Relaxed surfaces of K3NaFe2O8 (C2/c)

Miller indices refer to the conventional cell with roughly a = 10.0 Å, b = 5.8 Å, c = 14.9 Å, beta = 90.3°. A slab's termination, or an adsorbate's site, needn't be the most stable one. Unless it was free, the lattice is the bulk crystal's, which may come from another functional.

A (001) slab with H added as an adsorbate (8 Fe, 1 H, 12 K, 4 Na and 32 O atoms, net moment 1 μB), relaxed in r2SCAN with the first 15 atoms held:
57
Lattice="5.7954 0 0 0 9.9752 0 0 0 30.5423" pbc="T T F"
O 5.417 3.371 6.727
K 3.303 5.138 6.831
O 2.624 7.756 6.785
Fe 0.082 3.381 8.275
Fe 3.022 8.185 8.29
O 4.407 9.043 8.393
O 1.541 4.132 8.474
K 2.999 1.543 8.86
O 0.162 1.888 8.939
K 0.195 6.724 9.044
O 4.736 4.232 9.112
O 3.237 6.773 9.136
O 1.82 9.008 9.055
Na 5.779 9.882 10.163
Na 2.89 4.876 10.358
O 3.973 0.698 11.422
O 1.084 5.687 11.55
O 2.655 2.987 11.61
K 5.628 3.147 11.623
O 5.547 7.974 11.585
K 2.736 8.124 11.601
O 1.36 0.681 11.98
O 4.276 5.675 12.131
Fe 2.772 1.475 12.243
Fe 5.674 6.507 12.323
O 3.168 1.542 13.81
O 0.296 6.694 13.874
K 5.447 9.813 13.977
K 2.519 4.891 14.07
O 0.281 3.098 14.232
O 3.201 8.037 14.187
Fe 2.79 8.206 15.741
Fe 5.67 3.237 15.793
O 1.389 9.03 15.945
O 4.265 4.051 16.013
K 2.711 1.572 16.411
O 5.549 1.752 16.492
K 5.643 6.572 16.459
O 2.668 6.732 16.466
O 3.995 9.018 16.524
O 1.08 4.04 16.584
Na 0.004 9.818 17.746
Na 2.9 4.828 17.845
O 0.338 7.885 18.941
O 1.798 0.478 19.016
O 3.113 2.847 18.981
O 4.727 5.65 19.009
K 3.099 7.984 19.011
K 0.181 3.12 19.16
Fe 3.012 1.396 19.715
O 1.526 5.611 19.655
O 4.426 0.565 19.773
Fe 0.138 6.465 19.773
K 0.476 9.486 21.219
O 2.18 1.576 21.344
O 5.548 6.869 21.292
H 2.619 2.271 21.846

A (001) slab with H added as an adsorbate (8 Fe, 1 H, 12 K, 4 Na and 32 O atoms, net moment 1 μB), relaxed in r2SCAN with the first 15 atoms held:
57
Lattice="5.7954 0 0 0 9.9752 0 0 0 30.5423" pbc="T T F"
O 5.417 3.371 6.727
K 3.303 5.138 6.831
O 2.624 7.756 6.785
Fe 0.082 3.381 8.275
Fe 3.022 8.185 8.29
O 4.407 9.043 8.393
O 1.541 4.132 8.474
K 2.999 1.543 8.86
O 0.162 1.888 8.939
K 0.195 6.724 9.044
O 4.736 4.232 9.112
O 3.237 6.773 9.136
O 1.82 9.008 9.055
Na 5.779 9.882 10.163
Na 2.89 4.876 10.358
O 3.977 0.705 11.442
O 1.087 5.689 11.544
O 2.659 2.994 11.626
K 5.627 3.15 11.6
O 5.55 7.976 11.584
K 2.737 8.128 11.598
O 1.36 0.687 11.972
O 4.279 5.676 12.124
Fe 2.769 1.479 12.255
Fe 5.678 6.507 12.319
O 3.141 1.538 13.828
O 0.298 6.69 13.871
K 5.446 9.811 13.975
K 2.532 4.882 14.064
O 0.235 3.164 14.194
O 3.2 8.024 14.175
Fe 2.793 8.202 15.729
Fe 5.665 3.234 15.767
O 1.399 9.036 15.935
O 4.258 4.03 16.056
O 5.558 1.726 16.41
K 2.739 1.551 16.47
K 5.637 6.57 16.454
O 2.663 6.729 16.459
O 4.005 9.007 16.505
O 1.087 4.011 16.567
Na 0.022 9.832 17.726
Na 2.87 4.844 17.818
O 1.806 0.624 18.949
O 0.312 7.888 18.925
O 4.698 5.64 19.025
K 3.074 8.008 18.996
K 0.134 3.093 19.094
O 2.946 3.044 19.382
O 4.492 0.69 19.547
O 1.514 5.62 19.638
Fe 0.12 6.469 19.766
Fe 3 1.268 19.943
H 3.022 3.651 20.129
K 0.357 9.54 21.233
O 5.544 6.881 21.281
O 2.534 1.147 21.486

A (001) slab with H added as an adsorbate (8 Fe, 1 H, 12 K, 4 Na and 32 O atoms, net moment 1 μB), relaxed in r2SCAN with the first 15 atoms held:
57
Lattice="5.7954 0 0 0 9.9752 0 0 0 30.5423" pbc="T T F"
O 5.417 3.371 6.727
K 3.303 5.138 6.831
O 2.624 7.756 6.785
Fe 0.082 3.381 8.275
Fe 3.022 8.185 8.29
O 4.407 9.043 8.393
O 1.541 4.132 8.474
K 2.999 1.543 8.86
O 0.162 1.888 8.939
K 0.195 6.724 9.044
O 4.736 4.232 9.112
O 3.237 6.773 9.136
O 1.82 9.008 9.055
Na 5.779 9.882 10.163
Na 2.89 4.876 10.358
O 3.977 0.697 11.43
O 1.09 5.689 11.548
O 2.663 2.988 11.62
K 5.634 3.148 11.606
O 5.552 7.974 11.591
K 2.74 8.123 11.605
O 1.363 0.683 11.978
O 4.282 5.673 12.126
Fe 2.775 1.474 12.25
Fe 5.68 6.504 12.324
O 3.164 1.533 13.819
O 0.299 6.686 13.877
K 5.45 9.798 13.972
K 2.542 4.896 14.08
O 0.268 3.145 14.201
O 3.211 7.998 14.194
Fe 2.798 8.19 15.746
Fe 5.69 3.239 15.772
O 1.403 9.028 15.933
O 4.281 4.031 16.048
K 2.759 1.569 16.437
O 5.591 1.738 16.437
K 5.647 6.566 16.464
O 2.664 6.725 16.485
O 4.007 9.004 16.518
O 1.107 4.03 16.564
Na 0.023 9.81 17.693
Na 2.878 4.83 17.89
O 1.833 0.52 18.976
O 4.733 5.645 18.978
O 0.386 7.953 18.998
O 3.05 2.861 19.125
K 0.118 3.166 19.088
K 3.131 7.989 19.064
O 4.452 0.631 19.532
O 1.498 5.612 19.677
Fe 2.996 1.367 19.785
Fe 0.115 6.506 19.75
K 0.367 9.659 21.241
O 5.058 7.257 21.299
O 2.589 1.369 21.351
H 4.593 6.583 21.803

A (001) slab with H added as an adsorbate (8 Fe, 1 H, 12 K, 4 Na and 32 O atoms, net moment 1 μB), relaxed in r2SCAN with the first 15 atoms held:
57
Lattice="5.7954 0 0 0 9.9752 0 0 0 30.5423" pbc="T T F"
O 5.417 3.371 6.727
K 3.303 5.138 6.831
O 2.624 7.756 6.785
Fe 0.082 3.381 8.275
Fe 3.022 8.185 8.29
O 4.407 9.043 8.393
O 1.541 4.132 8.474
K 2.999 1.543 8.86
O 0.162 1.888 8.939
K 0.195 6.724 9.044
O 4.736 4.232 9.112
O 3.237 6.773 9.136
O 1.82 9.008 9.055
Na 5.779 9.882 10.163
Na 2.89 4.876 10.358
O 3.973 0.697 11.421
O 2.659 2.988 11.62
K 5.631 3.147 11.623
O 1.086 5.688 11.552
O 5.548 7.974 11.586
K 2.736 8.123 11.593
O 1.362 0.681 11.983
O 4.278 5.673 12.128
Fe 2.775 1.473 12.247
Fe 5.675 6.506 12.323
O 3.175 1.532 13.813
O 0.291 6.693 13.876
K 5.444 9.798 13.974
K 2.526 4.899 14.075
O 0.292 3.109 14.235
O 3.183 8.019 14.18
Fe 2.779 8.2 15.735
Fe 5.68 3.238 15.797
O 1.382 9.029 15.944
O 4.269 4.044 16.019
K 2.738 1.574 16.424
O 5.565 1.749 16.486
K 5.636 6.572 16.463
O 2.66 6.728 16.469
O 3.99 9.013 16.506
O 1.084 4.043 16.592
Na 5.77 9.818 17.735
Na 2.894 4.815 17.854
O 0.332 7.891 18.936
O 1.832 0.426 18.997
O 3.123 2.837 19.005
O 4.729 5.652 19.009
K 3.11 7.961 19.004
K 0.129 3.112 19.191
O 4.424 0.601 19.664
Fe 2.951 1.381 19.738
O 1.527 5.625 19.667
Fe 0.136 6.473 19.775
K 0.373 9.526 21.226
O 1.915 1.727 21.308
O 5.536 6.884 21.289
H 2.214 2.523 21.757

A (001) slab (8 Fe, 12 K, 4 Na and 32 O atoms), relaxed in r2SCAN with the first 15 atoms held:
56
Lattice="5.7954 0 0 0 9.9752 0 0 0 30.5423" pbc="T T F"
O 5.417 3.371 6.727
K 3.303 5.138 6.831
O 2.624 7.756 6.785
Fe 0.082 3.381 8.275
Fe 3.022 8.185 8.29
O 4.407 9.043 8.393
O 1.541 4.132 8.474
K 2.999 1.543 8.86
O 0.162 1.888 8.939
K 0.195 6.724 9.044
O 4.736 4.232 9.112
O 3.237 6.773 9.136
O 1.82 9.008 9.055
Na 5.779 9.882 10.163
Na 2.89 4.876 10.358
O 3.97 0.695 11.427
O 2.658 2.987 11.614
K 5.631 3.15 11.622
O 1.088 5.69 11.551
O 5.545 7.974 11.581
K 2.733 8.123 11.597
O 1.357 0.685 11.986
O 4.279 5.672 12.127
Fe 2.772 1.475 12.248
Fe 5.675 6.507 12.321
O 3.168 1.541 13.815
O 0.29 6.699 13.873
K 5.432 9.785 13.966
K 2.539 4.914 14.089
O 0.267 3.201 14.232
O 3.19 7.995 14.181
Fe 2.778 8.194 15.732
Fe 5.672 3.256 15.802
O 1.383 9.03 15.923
O 4.259 4.046 16.074
K 2.736 1.575 16.43
O 5.564 1.741 16.428
K 5.631 6.581 16.459
O 2.651 6.73 16.477
O 3.987 9.013 16.499
O 1.079 4.033 16.62
Na 5.787 9.82 17.688
Na 2.877 4.826 17.902
O 1.829 0.499 18.941
O 0.338 7.929 18.925
O 4.715 5.699 19.005
K 3.091 7.987 19.008
O 3.047 2.842 19.124
K 0.093 3.186 19.185
O 4.431 0.595 19.565
O 1.503 5.656 19.675
Fe 2.974 1.344 19.779
Fe 0.122 6.519 19.774
K 0.398 9.58 21.222
O 2.523 1.34 21.33
O 5.518 6.948 21.279
